Relaxed structures: Ni2Al3 with In on 1 of 12 Al sites

The cell and atoms relaxed within their starting symmetry. The learned potential PET-MAD chose the sites of any additives.

The crystal (Al11InNi8), relaxed in r2SCAN:
{"group": "Cm", "cell": {"a": 9.846, "b": 8.058, "c": 8.542, "beta": 125.19}, "sites": [["Al", "2a", 0.0017, 0, 0.0014], ["Al", "2a", 0.0098, 0.5, 0.6656], ["Al", "2a", 0.4876, 0.5, 0.3224], ["Al", "2a", 0.4893, 0, 0.3318], ["Al", "2a", 0.499, 0, 0.0002], ["Al", "4b", 0.2451, 0.2493, 0.4992], ["Al", "4b", 0.246, 0.257, 0.8396], ["Al", "4b", 0.2582, 0.2498, 0.1677], ["In", "2a", 0.0151, 0, 0.6653], ["Ni", "2a", 0.2331, 0.5, 0.3264], ["Ni", "2a", 0.2402, 0, 0.3328], ["Ni", "2a", 0.2554, 0.5, 0.6665], ["Ni", "2a", 0.2703, 0, 0.6662], ["Ni", "4b", 0.0096, 0.2497, 0.167], ["Ni", "4b", 0.4904, 0.2454, 0.8374]]}
